Relaxed structures from a DFT study of an adlayer of RuCp on Ru/Si-terminated CsCl-type RuSi(110)

They can include metastable forms and reference structures, such as a clean host or a free molecule. Learned potentials proposed many of the starting structures, and made any amorphous part.

A slab (C15H15Ru59Si56), relaxed in rev-vdW-DF2 with the first 56 atoms held:
145
Lattice="14.3579 0 0 -4.786 11.8446 0 0 0 27.5" pbc="T T F"
Si 3.59 0 6
Si 10.768 0 6
Ru 1.196 0.846 6
Ru 8.375 0.846 6
Si 5.982 1.692 6
Si 13.161 1.692 6
Ru 3.59 2.538 6
Ru 10.768 2.538 6
Si 1.196 3.384 6
Si 8.375 3.384 6
Ru -1.196 4.23 6
Ru 5.982 4.23 6
Si 3.59 5.076 6
Si 10.768 5.076 6
Ru 1.196 5.922 6
Ru 8.375 5.922 6
Si -1.196 6.768 6
Si 5.982 6.768 6
Ru 3.59 7.614 6
Ru 10.768 7.614 6
Si 1.197 8.46 6
Si 8.375 8.46 6
Ru -1.196 9.306 6
Ru 5.982 9.306 6
Si -3.59 10.152 6
Si 3.59 10.152 6
Ru 1.197 10.999 6
Ru 8.375 10.999 6
Si 0 0 8.072
Si 7.179 0 8.072
Ru 4.786 0.846 8.072
Ru 11.965 0.846 8.072
Si 2.393 1.692 8.072
Si 9.572 1.692 8.072
Ru 0 2.538 8.072
Ru 7.179 2.538 8.072
Si 4.786 3.384 8.072
Si 11.965 3.384 8.072
Ru 2.393 4.23 8.072
Ru 9.572 4.23 8.072
Si 0 5.076 8.072
Si 7.179 5.076 8.072
Ru -2.393 5.922 8.072
Ru 4.786 5.922 8.072
Si 2.393 6.768 8.072
Si 9.572 6.768 8.072
Ru 0 7.614 8.072
Ru 7.179 7.614 8.072
Si -2.393 8.46 8.072
Si 4.786 8.46 8.072
Ru 2.393 9.306 8.072
Ru 9.572 9.306 8.072
Si 0 10.152 8.072
Si 7.179 10.152 8.072
Ru -2.393 10.999 8.072
Ru 4.786 10.999 8.072
Ru 10.726 7.603 10.05
Ru 8.398 10.977 10.05
Ru 8.328 0.822 10.121
Ru 1.186 0.857 10.084
Ru 3.583 2.53 10.083
Ru 10.734 2.451 10.066
Ru -1.235 4.213 10.099
Ru 5.939 4.231 10.091
Ru 1.182 5.913 10.068
Ru 8.373 5.863 10.116
Si -1.181 6.783 10.135
Ru 3.562 7.651 10.059
Ru -1.223 9.299 10.097
Ru 5.991 9.276 10.078
Ru 1.14 11.011 10.063
Si 5.998 11.814 10.145
Si 3.572 0.014 10.179
Si 5.988 1.706 10.238
Si 1.17 3.37 10.181
Si 8.385 3.378 10.222
Si 3.573 5.081 10.158
Si 10.794 5.089 10.165
Si 5.95 6.741 10.243
Si 8.366 8.444 10.184
Si 1.207 8.494 10.19
Si -3.592 10.146 10.174
Si 3.566 10.156 10.191
Si 13.131 1.665 10.261
Ru 2.358 4.213 12.089
Ru 9.812 4.194 12.128
Ru 4.592 5.985 12.147
Ru -2.338 6.101 12.097
Ru 0.016 7.598 12.095
Ru 7.197 7.579 12.144
Ru 9.599 9.278 12.117
Ru 2.371 9.377 12.128
Ru -2.425 11.026 12.115
Ru 4.854 10.964 12.089
Ru 11.97 0.637 12.168
Ru 4.779 0.83 12.172
Ru -0.001 2.534 12.163
Ru 7.212 2.601 12.166
Si 2.359 6.858 12.242
Si 4.746 8.447 12.206
Si 9.54 11.825 12.23
Si 2.449 1.73 12.272
Si 9.543 1.682 12.307
Si 4.707 3.302 12.313
Si 9.652 6.792 12.277
Si -0.128 10.01 12.344
Si 7.246 10.068 12.32
Si 7.468 0.12 12.423
Si 0.079 5.126 12.369
Si 7.676 5.137 12.407
Si -2.344 8.56 12.382
Si 12.322 3.823 12.538
Ru 11.255 2.322 13.891
Ru 5.947 4.703 13.852
Ru 1.057 11.248 13.982
H 2.135 8.727 15.212
H 8.882 1.501 15.433
H 3.439 5.006 15.443
H -0.513 9.193 15.439
H 4.685 2.6 15.501
C 1.68 9.673 15.492
C 9.898 1.858 15.59
C 5.169 3.569 15.605
C 4.506 4.847 15.579
C 0.276 9.923 15.604
C 11.066 1.031 15.722
C 10.298 3.231 15.718
H 9.642 4.095 15.657
C 5.501 5.855 15.712
H 5.331 6.929 15.709
H 6.308 11.79 15.691
C 6.565 3.797 15.828
C 2.368 10.891 15.77
H 3.447 11.027 15.759
C 12.188 1.9 15.868
H 7.335 3.037 15.906
C 11.712 3.261 15.876
C 6.779 5.205 15.868
H 13.226 1.59 15.963
H 12.327 4.151 15.985
H 7.732 5.711 16.006
C 0.09 11.294 15.993
C 6.171 0.046 16.092
H -0.863 11.778 16.188
H 6.378 1.071 16.386

A slab (C15H15Ru59Si56), relaxed in rev-vdW-DF2 with the first 56 atoms held:
145
Lattice="14.3579 0 0 -4.786 11.8446 0 0 0 27.5" pbc="T T F"
Si 3.59 0 6
Si 10.768 0 6
Ru 1.196 0.846 6
Ru 8.375 0.846 6
Si 5.982 1.692 6
Si 13.161 1.692 6
Ru 3.59 2.538 6
Ru 10.768 2.538 6
Si 1.196 3.384 6
Si 8.375 3.384 6
Ru -1.196 4.23 6
Ru 5.982 4.23 6
Si 3.59 5.076 6
Si 10.768 5.076 6
Ru 1.196 5.922 6
Ru 8.375 5.922 6
Si -1.196 6.768 6
Si 5.982 6.768 6
Ru 3.59 7.614 6
Ru 10.768 7.614 6
Si 1.197 8.46 6
Si 8.375 8.46 6
Ru -1.196 9.306 6
Ru 5.982 9.306 6
Si -3.59 10.152 6
Si 3.59 10.152 6
Ru 1.197 10.999 6
Ru 8.375 10.999 6
Si 0 0 8.072
Si 7.179 0 8.072
Ru 4.786 0.846 8.072
Ru 11.965 0.846 8.072
Si 2.393 1.692 8.072
Si 9.572 1.692 8.072
Ru 0 2.538 8.072
Ru 7.179 2.538 8.072
Si 4.786 3.384 8.072
Si 11.965 3.384 8.072
Ru 2.393 4.23 8.072
Ru 9.572 4.23 8.072
Si 0 5.076 8.072
Si 7.179 5.076 8.072
Ru -2.393 5.922 8.072
Ru 4.786 5.922 8.072
Si 2.393 6.768 8.072
Si 9.572 6.768 8.072
Ru 0 7.614 8.072
Ru 7.179 7.614 8.072
Si -2.393 8.46 8.072
Si 4.786 8.46 8.072
Ru 2.393 9.306 8.072
Ru 9.572 9.306 8.072
Si 0 10.152 8.072
Si 7.179 10.152 8.072
Ru -2.393 10.999 8.072
Ru 4.786 10.999 8.072
Ru 1.222 0.816 10.059
Ru 8.345 0.85 10.097
Ru 3.584 2.528 10.11
Ru 10.754 2.547 10.082
Ru -1.188 4.195 10.059
Ru 5.968 4.239 10.052
Ru 1.198 5.911 10.064
Ru 8.373 5.959 10.1
Ru 3.602 7.615 10.057
Ru 10.808 7.599 10.091
Ru -1.217 9.326 10.107
Ru 5.979 9.341 10.066
Ru 1.185 10.961 10.081
Ru 8.389 11.004 10.114
Si 3.605 0.006 10.223
Si 5.983 1.701 10.191
Si 13.172 1.682 10.192
Si 1.193 3.354 10.189
Si 8.409 3.421 10.159
Si 3.599 5.079 10.157
Si 10.814 5.096 10.247
Si -1.196 6.752 10.161
Si 5.967 6.763 10.154
Si 1.199 8.453 10.152
Si 8.368 8.477 10.198
Si -3.599 10.145 10.224
Si 3.562 10.138 10.243
Si 5.953 11.841 10.171
Ru 4.86 0.862 12.143
Ru 11.878 0.854 12.106
Ru 0.013 2.502 12.116
Ru 7.214 2.719 12.097
Ru 2.41 4.281 12.105
Ru 9.574 4.274 12.141
Ru 4.779 5.919 12.108
Ru 0.009 7.609 12.067
Ru 7.017 7.671 12.11
Ru 9.555 9.245 12.147
Ru 4.769 11.014 12.145
Si 11.997 3.394 12.211
Si 0.037 5.002 12.22
Ru -2.212 5.867 12.178
Ru 2.345 9.177 12.172
Ru -2.427 11.056 12.196
Si 4.807 3.405 12.256
Si 2.427 6.769 12.279
Si 4.66 8.464 12.268
Si -2.303 8.583 12.33
Si -0.161 10.116 12.347
Si 7.159 10.164 12.28
Si 7.415 0.384 12.37
Si 9.583 1.772 12.403
Si 2.588 1.876 12.378
Si 7.135 5.161 12.423
Si 9.16 6.707 12.359
Si 9.296 11.719 12.388
Ru 10.822 7.182 13.855
Ru 1.574 10.845 13.86
Ru 1.289 0.674 13.98
H -0.247 3.073 14.994
C 0.291 2.198 15.348
H 13.051 0.624 15.426
H 2.396 2.953 15.539
H -2.549 9.377 15.542
C -0.266 0.903 15.576
H 5.086 1.088 15.581
C 1.689 2.131 15.634
C -3.014 8.399 15.64
H 9.148 8.899 15.627
H -0.763 10.443 15.606
C 7.054 0.029 15.731
C 5.638 0.156 15.674
H 7.771 0.846 15.72
C 9.935 8.153 15.699
C 0.294 10.682 15.673
C 11.042 6.115 15.806
H 8.785 6.23 15.796
C 9.742 6.745 15.769
H -1.25 6.994 15.765
C -2.328 7.138 15.757
C 1.37 9.733 15.801
C 2.589 10.469 15.81
H 11.228 5.046 15.871
H 1.27 8.652 15.853
H 3.591 10.049 15.87
C 0.78 0.046 16.064
C 1.989 0.803 16.101
H -4.128 10.859 16.38
H 2.954 0.457 16.456

A slab (C15H15Ru59Si56), relaxed in rev-vdW-DF2 with the first 56 atoms held:
145
Lattice="14.3579 0 0 -4.786 11.8446 0 0 0 27.5" pbc="T T F"
Si 3.59 0 6
Si 10.768 0 6
Ru 1.196 0.846 6
Ru 8.375 0.846 6
Si 5.982 1.692 6
Si 13.161 1.692 6
Ru 3.59 2.538 6
Ru 10.768 2.538 6
Si 1.196 3.384 6
Si 8.375 3.384 6
Ru -1.196 4.23 6
Ru 5.982 4.23 6
Si 3.59 5.076 6
Si 10.768 5.076 6
Ru 1.196 5.922 6
Ru 8.375 5.922 6
Si -1.196 6.768 6
Si 5.982 6.768 6
Ru 3.59 7.614 6
Ru 10.768 7.614 6
Si 1.197 8.46 6
Si 8.375 8.46 6
Ru -1.196 9.306 6
Ru 5.982 9.306 6
Si -3.59 10.152 6
Si 3.59 10.152 6
Ru 1.197 10.999 6
Ru 8.375 10.999 6
Si 0 0 8.072
Si 7.179 0 8.072
Ru 4.786 0.846 8.072
Ru 11.965 0.846 8.072
Si 2.393 1.692 8.072
Si 9.572 1.692 8.072
Ru 0 2.538 8.072
Ru 7.179 2.538 8.072
Si 4.786 3.384 8.072
Si 11.965 3.384 8.072
Ru 2.393 4.23 8.072
Ru 9.572 4.23 8.072
Si 0 5.076 8.072
Si 7.179 5.076 8.072
Ru -2.393 5.922 8.072
Ru 4.786 5.922 8.072
Si 2.393 6.768 8.072
Si 9.572 6.768 8.072
Ru 0 7.614 8.072
Ru 7.179 7.614 8.072
Si -2.393 8.46 8.072
Si 4.786 8.46 8.072
Ru 2.393 9.306 8.072
Ru 9.572 9.306 8.072
Si 0 10.152 8.072
Si 7.179 10.152 8.072
Ru -2.393 10.999 8.072
Ru 4.786 10.999 8.072
Ru 1.186 0.803 10.049
Ru 5.946 4.225 10.041
Ru 8.329 0.844 10.099
Ru 3.562 2.519 10.114
Ru 10.757 2.531 10.066
Si 8.388 3.407 10.149
Ru -1.181 4.205 10.056
Ru 1.183 5.92 10.078
Ru 8.351 5.936 10.095
Ru 3.602 7.599 10.056
Ru 10.766 7.573 10.091
Ru -1.254 9.31 10.115
Ru 5.97 9.319 10.084
Ru 1.162 10.934 10.079
Ru 8.366 10.987 10.111
Si 3.617 0.03 10.201
Si 5.987 1.708 10.186
Si 13.177 1.689 10.185
Si 1.202 3.365 10.194
Si 3.604 5.091 10.164
Si 10.786 5.071 10.172
Si -1.223 6.739 10.225
Si 5.989 6.774 10.166
Si 1.186 8.429 10.169
Si 8.392 8.479 10.212
Si 3.561 10.133 10.247
Si -3.593 10.154 10.213
Si 5.954 11.831 10.17
Ru 4.906 0.876 12.135
Ru 11.89 0.852 12.098
Ru 0.022 2.531 12.112
Ru 7.197 2.737 12.104
Ru 9.576 4.237 12.087
Ru 2.422 4.306 12.11
Ru 4.837 5.931 12.112
Ru -0.031 7.623 12.117
Ru 7.134 7.667 12.124
Ru 4.773 11.023 12.149
Si 12.018 3.356 12.221
Si -0.019 5.043 12.199
Ru 11.978 5.784 12.168
Si 4.732 8.47 12.242
Ru 2.369 9.155 12.159
Ru 9.627 9.304 12.155
Ru -2.38 11.175 12.187
Si 4.817 3.432 12.27
Si 9.4 6.727 12.338
Si 2.448 6.772 12.283
Si -0.079 10.187 12.298
Si 7.19 10.168 12.303
Si 9.348 11.786 12.311
Si 7.457 0.433 12.443
Si 9.596 1.77 12.384
Si 7.245 5.199 12.4
Si -2.222 8.789 12.38
Si 2.692 1.946 12.49
Ru 11.062 7.384 13.893
Ru 1.622 10.836 13.872
Ru 1.299 0.714 13.974
H -0.221 3.111 15.022
H 13.013 0.672 15.347
C 0.287 2.213 15.366
H 8.776 6.243 15.412
H -0.812 10.423 15.435
C -0.304 0.925 15.537
H 5.104 1.032 15.606
H 2.402 2.914 15.64
C 9.738 6.725 15.571
H 9.178 8.894 15.648
C 0.245 10.625 15.591
C 5.626 0.081 15.69
C 1.675 2.106 15.686
H 11.167 4.985 15.662
C 11.004 6.058 15.702
C 9.953 8.134 15.714
H 1.152 8.56 15.733
C 1.285 9.639 15.743
C 2.246 11.752 15.822
H 7.772 0.701 15.892
C -2.359 7.064 15.892
C -3.009 8.35 15.9
H 3.505 9.882 15.945
C 2.522 10.335 15.851
C 0.709 0.029 16.021
H -1.292 6.89 16.012
H -2.519 9.309 16.035
C 1.934 0.756 16.113
H -4.229 10.834 16.291
H 2.883 0.372 16.474

A slab (C20H20Ru60Si56), relaxed in rev-vdW-DF2 with the first 56 atoms held:
156
Lattice="14.3579 0 0 -4.786 11.8446 0 0 0 27.5" pbc="T T F"
Si 3.59 0 6
Si 10.768 0 6
Ru 1.196 0.846 6
Ru 8.375 0.846 6
Si 5.982 1.692 6
Si 13.161 1.692 6
Ru 3.59 2.538 6
Ru 10.768 2.538 6
Si 1.196 3.384 6
Si 8.375 3.384 6
Ru -1.196 4.23 6
Ru 5.982 4.23 6
Si 3.59 5.076 6
Si 10.768 5.076 6
Ru 1.196 5.922 6
Ru 8.375 5.922 6
Si -1.196 6.768 6
Si 5.982 6.768 6
Ru 3.59 7.614 6
Ru 10.768 7.614 6
Si 1.197 8.46 6
Si 8.375 8.46 6
Ru -1.196 9.306 6
Ru 5.982 9.306 6
Si -3.59 10.152 6
Si 3.59 10.152 6
Ru 1.197 10.999 6
Ru 8.375 10.999 6
Si 0 0 8.072
Si 7.179 0 8.072
Ru 4.786 0.846 8.072
Ru 11.965 0.846 8.072
Si 2.393 1.692 8.072
Si 9.572 1.692 8.072
Ru 0 2.538 8.072
Ru 7.179 2.538 8.072
Si 4.786 3.384 8.072
Si 11.965 3.384 8.072
Ru 2.393 4.23 8.072
Ru 9.572 4.23 8.072
Si 0 5.076 8.072
Si 7.179 5.076 8.072
Ru -2.393 5.922 8.072
Ru 4.786 5.922 8.072
Si 2.393 6.768 8.072
Si 9.572 6.768 8.072
Ru 0 7.614 8.072
Ru 7.179 7.614 8.072
Si -2.393 8.46 8.072
Si 4.786 8.46 8.072
Ru 2.393 9.306 8.072
Ru 9.572 9.306 8.072
Si 0 10.152 8.072
Si 7.179 10.152 8.072
Ru -2.393 10.999 8.072
Ru 4.786 10.999 8.072
Ru 3.589 7.61 10.042
Ru 8.38 0.847 10.083
Ru 1.262 0.86 10.057
Ru 3.618 2.569 10.126
Ru 10.776 2.552 10.062
Ru -1.181 4.224 10.068
Ru 6.005 4.237 10.08
Ru 1.188 5.929 10.072
Ru 8.403 5.953 10.096
Ru 10.839 7.623 10.086
Ru 6.001 9.312 10.062
Ru -1.187 9.356 10.122
Ru 1.217 10.995 10.089
Ru 8.396 11.024 10.1
Si 3.603 0.001 10.22
Si 10.76 0.002 10.158
Si 5.985 1.671 10.224
Si 13.163 1.681 10.194
Si 1.171 3.388 10.192
Si 8.366 3.37 10.183
Si 3.592 5.099 10.18
Si 10.761 5.075 10.176
Si -1.188 6.736 10.228
Si 5.969 6.757 10.167
Si 1.209 8.463 10.225
Si 8.379 8.454 10.186
Si 3.596 10.146 10.155
Si -3.634 10.156 10.192
Ru 11.874 0.858 12.114
Ru -0.035 2.507 12.112
Ru 7.174 2.548 12.137
Ru 9.553 4.197 12.1
Ru 2.352 4.317 12.117
Ru 4.775 5.938 12.104
Ru 0.001 7.629 12.141
Ru 7.11 7.625 12.104
Ru 9.527 9.248 12.128
Ru 2.499 9.293 12.132
Ru 4.8 10.979 12.089
Ru 4.768 0.805 12.167
Si 2.428 1.866 12.202
Si 11.974 3.369 12.223
Si -0.103 5.024 12.232
Ru 11.919 5.833 12.158
Si 2.443 6.848 12.213
Si -2.379 8.614 12.213
Ru -2.573 11.079 12.201
Si 7.262 0.106 12.328
Si 9.487 1.653 12.316
Si 4.674 3.319 12.259
Si 4.743 8.421 12.262
Si 7.156 10.146 12.29
Si 7.196 5.115 12.387
Si -0.349 10.132 12.358
Si 9.295 6.641 12.458
Si 9.217 11.681 12.552
Ru 10.964 7.388 13.931
Ru 1.274 10.638 13.927
Ru 1.33 0.752 13.98
Ru 5.797 4.187 14.086
H -0.345 3.044 15.039
H 2.349 3.276 15.168
H 8.117 0.434 15.304
H 8.375 4.872 15.334
H 6.439 6.794 15.272
H -2.106 9.612 15.292
C 0.347 2.276 15.376
C 1.767 2.399 15.447
C -2.683 8.727 15.547
H 9.562 9.492 15.497
H 3.587 9.591 15.494
C 2.529 11.577 15.525
C 7.326 4.738 15.588
C 6.301 5.752 15.552
C 2.666 10.154 15.62
H 5.525 1.071 15.72
C 10.252 8.666 15.651
C 5.94 0.068 15.765
H 13.349 0.544 15.818
C 0 0.951 15.78
H -1.107 7.125 15.784
C -2.157 7.405 15.784
C 5.068 5.143 15.949
C 9.887 7.31 15.897
C 1.373 9.615 15.906
C 2.297 1.161 15.952
C 6.726 3.512 16.009
H 4.106 5.642 16.033
C 11.094 6.527 15.989
H 8.874 6.944 16.033
H 1.139 8.56 16.032
C 0.44 10.704 16.012
H 3.345 0.949 16.14
C 1.207 0.268 16.166
H 7.247 2.571 16.153
C 5.334 3.76 16.229
H 11.15 5.46 16.192
H -0.612 10.617 16.264
H 4.598 3.034 16.57
H -3.517 11.111 16.58

A slab (C20H20Ru60Si56), relaxed in rev-vdW-DF2 with the first 56 atoms held:
156
Lattice="14.3579 0 0 -4.786 11.8446 0 0 0 27.5" pbc="T T F"
Si 3.59 0 6
Si 10.768 0 6
Ru 1.196 0.846 6
Ru 8.375 0.846 6
Si 5.982 1.692 6
Si 13.161 1.692 6
Ru 3.59 2.538 6
Ru 10.768 2.538 6
Si 1.196 3.384 6
Si 8.375 3.384 6
Ru -1.196 4.23 6
Ru 5.982 4.23 6
Si 3.59 5.076 6
Si 10.768 5.076 6
Ru 1.196 5.922 6
Ru 8.375 5.922 6
Si -1.196 6.768 6
Si 5.982 6.768 6
Ru 3.59 7.614 6
Ru 10.768 7.614 6
Si 1.197 8.46 6
Si 8.375 8.46 6
Ru -1.196 9.306 6
Ru 5.982 9.306 6
Si -3.59 10.152 6
Si 3.59 10.152 6
Ru 1.197 10.999 6
Ru 8.375 10.999 6
Si 0 0 8.072
Si 7.179 0 8.072
Ru 4.786 0.846 8.072
Ru 11.965 0.846 8.072
Si 2.393 1.692 8.072
Si 9.572 1.692 8.072
Ru 0 2.538 8.072
Ru 7.179 2.538 8.072
Si 4.786 3.384 8.072
Si 11.965 3.384 8.072
Ru 2.393 4.23 8.072
Ru 9.572 4.23 8.072
Si 0 5.076 8.072
Si 7.179 5.076 8.072
Ru -2.393 5.922 8.072
Ru 4.786 5.922 8.072
Si 2.393 6.768 8.072
Si 9.572 6.768 8.072
Ru 0 7.614 8.072
Ru 7.179 7.614 8.072
Si -2.393 8.46 8.072
Si 4.786 8.46 8.072
Ru 2.393 9.306 8.072
Ru 9.572 9.306 8.072
Si 0 10.152 8.072
Si 7.179 10.152 8.072
Ru -2.393 10.999 8.072
Ru 4.786 10.999 8.072
Ru -1.172 4.204 10.046
Ru 1.185 0.804 10.059
Ru 8.322 0.871 10.107
Ru 3.554 2.525 10.124
Ru 10.748 2.536 10.062
Ru 5.958 4.179 10.051
Si 10.774 5.07 10.137
Ru 1.185 5.937 10.083
Ru 8.329 5.927 10.094
Ru 3.62 7.589 10.056
Ru 10.75 7.572 10.09
Ru -1.241 9.297 10.098
Ru 5.968 9.325 10.088
Ru 1.173 10.949 10.082
Ru 8.367 10.985 10.114
Si 3.634 0.04 10.172
Si 5.982 1.703 10.186
Si 13.169 1.694 10.176
Si 1.191 3.365 10.176
Si 8.378 3.42 10.157
Si 3.613 5.096 10.176
Si -1.22 6.74 10.219
Si 6 6.782 10.183
Si 1.175 8.423 10.167
Si 8.42 8.493 10.198
Si 3.558 10.12 10.238
Si -3.567 10.162 10.226
Si 5.944 11.823 10.169
Ru 4.909 0.896 12.14
Ru 11.862 0.858 12.088
Ru 0.019 2.521 12.109
Ru 2.365 4.289 12.102
Ru 9.6 4.257 12.074
Ru 11.95 5.751 12.12
Ru 4.857 5.937 12.11
Ru -0.077 7.601 12.141
Ru 7.216 7.742 12.118
Ru 2.357 9.117 12.133
Ru 7.178 2.8 12.211
Si 12.046 3.349 12.229
Si -0.053 5.036 12.221
Si 2.47 6.747 12.247
Si 4.759 8.465 12.205
Ru 9.672 9.34 12.177
Ru 4.722 11.024 12.151
Ru -2.27 11.182 12.164
Si 9.565 1.785 12.29
Si 4.636 3.403 12.312
Si -0.015 10.161 12.3
Si 9.318 11.813 12.251
Si 7.419 0.476 12.409
Si 9.569 6.825 12.411
Si -2.22 8.822 12.359
Si 7.157 10.214 12.36
Si 2.588 1.91 12.514
Si 7.458 5.401 12.49
Ru 1.664 10.851 13.864
Ru 1.216 0.596 13.952
Ru 6.174 4.136 14.03
Ru 11.295 7.407 13.974
H 4.681 6.572 15.022
H 12.896 0.713 15.239
H 0.033 2.971 15.331
H 3.549 4.163 15.42
H 9.518 5.532 15.412
C 5.189 5.683 15.387
H -0.625 9.833 15.382
H 4.655 0.638 15.515
C 13.951 0.773 15.497
C 0.38 1.963 15.547
H 12.158 4.973 15.454
C 4.593 4.404 15.605
C 11.712 5.951 15.616
C 10.314 6.247 15.611
H 7.305 6.382 15.609
C 0.349 10.288 15.551
C 0.614 11.699 15.635
C 6.579 5.577 15.692
H 1.726 8.508 15.717
C 1.591 9.586 15.719
C 6.804 0.029 15.821
C -4.345 11.51 15.833
H 7.334 0.976 15.887
C 1.717 1.593 15.894
C -1.945 7.171 15.9
C 10.153 7.652 15.872
H 9.203 8.179 15.931
H 9.702 10.471 15.871
C 2.62 10.567 15.862
H 2.552 2.276 16.024
H -0.865 7.277 15.97
H 3.683 10.364 15.974
C 1.757 0.168 16.08
C 5.605 3.516 16.104
C 6.838 4.236 16.146
C -2.905 8.216 16.076
H -2.686 9.249 16.325
H 5.459 2.484 16.409
H -2.162 11.441 16.396
H 7.798 3.849 16.481

A slab (C20H20Ru60Si56), relaxed in rev-vdW-DF2 with the first 56 atoms held:
156
Lattice="14.3579 0 0 -4.786 11.8446 0 0 0 27.5" pbc="T T F"
Si 3.59 0 6
Si 10.768 0 6
Ru 1.196 0.846 6
Ru 8.375 0.846 6
Si 5.982 1.692 6
Si 13.161 1.692 6
Ru 3.59 2.538 6
Ru 10.768 2.538 6
Si 1.196 3.384 6
Si 8.375 3.384 6
Ru -1.196 4.23 6
Ru 5.982 4.23 6
Si 3.59 5.076 6
Si 10.768 5.076 6
Ru 1.196 5.922 6
Ru 8.375 5.922 6
Si -1.196 6.768 6
Si 5.982 6.768 6
Ru 3.59 7.614 6
Ru 10.768 7.614 6
Si 1.197 8.46 6
Si 8.375 8.46 6
Ru -1.196 9.306 6
Ru 5.982 9.306 6
Si -3.59 10.152 6
Si 3.59 10.152 6
Ru 1.197 10.999 6
Ru 8.375 10.999 6
Si 0 0 8.072
Si 7.179 0 8.072
Ru 4.786 0.846 8.072
Ru 11.965 0.846 8.072
Si 2.393 1.692 8.072
Si 9.572 1.692 8.072
Ru 0 2.538 8.072
Ru 7.179 2.538 8.072
Si 4.786 3.384 8.072
Si 11.965 3.384 8.072
Ru 2.393 4.23 8.072
Ru 9.572 4.23 8.072
Si 0 5.076 8.072
Si 7.179 5.076 8.072
Ru -2.393 5.922 8.072
Ru 4.786 5.922 8.072
Si 2.393 6.768 8.072
Si 9.572 6.768 8.072
Ru 0 7.614 8.072
Ru 7.179 7.614 8.072
Si -2.393 8.46 8.072
Si 4.786 8.46 8.072
Ru 2.393 9.306 8.072
Ru 9.572 9.306 8.072
Si 0 10.152 8.072
Si 7.179 10.152 8.072
Ru -2.393 10.999 8.072
Ru 4.786 10.999 8.072
Ru 3.579 7.63 10.043
Ru 8.355 0.843 10.11
Ru 1.194 0.858 10.079
Ru 10.751 2.482 10.08
Ru 3.592 2.555 10.086
Ru -1.243 4.239 10.107
Ru 5.983 4.237 10.096
Ru 1.175 5.915 10.075
Ru 8.369 5.89 10.124
Ru 10.746 7.561 10.056
Ru -1.226 9.313 10.091
Ru 5.991 9.304 10.071
Ru 1.187 11.005 10.079
Ru 8.412 10.969 10.055
Si 3.593 0.019 10.174
Si 5.972 1.708 10.22
Si 13.132 1.655 10.24
Si 1.171 3.362 10.183
Si 8.388 3.379 10.226
Si 3.571 5.073 10.164
Si 10.781 5.065 10.19
Si 5.935 6.747 10.198
Si -1.19 6.798 10.15
Si 1.202 8.481 10.168
Si 8.371 8.459 10.192
Si -3.585 10.139 10.185
Si 3.576 10.136 10.182
Si 5.99 11.811 10.166
Ru 11.959 0.649 12.148
Ru 4.758 0.842 12.136
Ru -0.033 2.54 12.144
Ru 2.337 4.227 12.103
Ru 4.654 5.941 12.12
Ru 0.024 7.639 12.086
Ru 7.101 7.597 12.118
Ru 2.377 9.296 12.112
Ru 9.61 9.285 12.113
Ru 4.78 10.947 12.1
Ru -2.401 11.074 12.113
Si 7.285 0.088 12.232
Si 9.51 1.677 12.249
Ru 7.174 2.571 12.162
Ru 9.726 4.23 12.151
Ru -2.359 6.142 12.192
Si 2.41 6.819 12.246
Si 9.437 6.773 12.229
Si 4.701 8.422 12.229
Si 9.541 11.827 12.211
Si 2.403 1.754 12.315
Si 4.675 3.313 12.336
Si 0.03 5.138 12.28
Si 7.441 5.105 12.302
Si 7.246 10.086 12.25
Si -0.031 10.158 12.433
Si 12.247 3.817 12.466
Si -2.163 8.739 12.514
Ru 11.165 2.328 13.853
Ru 5.941 4.545 13.96
Ru 10.885 7.438 14.019
Ru 1.439 11.06 14.1
H 9.168 9.727 14.994
H -0.415 9.034 15.201
H 4.543 2.337 15.335
H 8.238 7.218 15.322
H 8.9 1.192 15.354
H 3.349 4.775 15.403
H 2.221 8.528 15.399
C 9.74 8.879 15.36
C 9.865 1.665 15.533
C 9.249 7.552 15.546
C 0.34 9.753 15.514
C 5.034 3.284 15.551
H 9.338 3.844 15.606
C 4.402 4.577 15.587
C 1.742 9.478 15.619
H 6.489 11.752 15.604
C 11.123 0.983 15.653
C 10.1 3.074 15.68
C -3.232 8.889 15.705
H -2.579 9.756 15.66
C 12.133 1.976 15.834
H 13.2 1.791 15.931
H 7.169 2.673 15.912
C 11.502 3.27 15.858
C 6.421 3.458 15.865
C 5.408 5.546 15.876
C 0.118 11.125 15.883
H -0.844 11.632 15.92
H 12.016 4.221 15.969
H 5.256 6.618 15.966
C 6.657 4.848 16.059
C 10.322 6.747 16.064
C 2.39 10.673 16.065
C -2.872 7.572 16.158
C 1.386 11.69 16.233
H 7.605 5.305 16.33
H 10.258 5.702 16.349
H 3.454 10.784 16.256
H -1.893 7.265 16.518
H 6.336 0.852 16.605
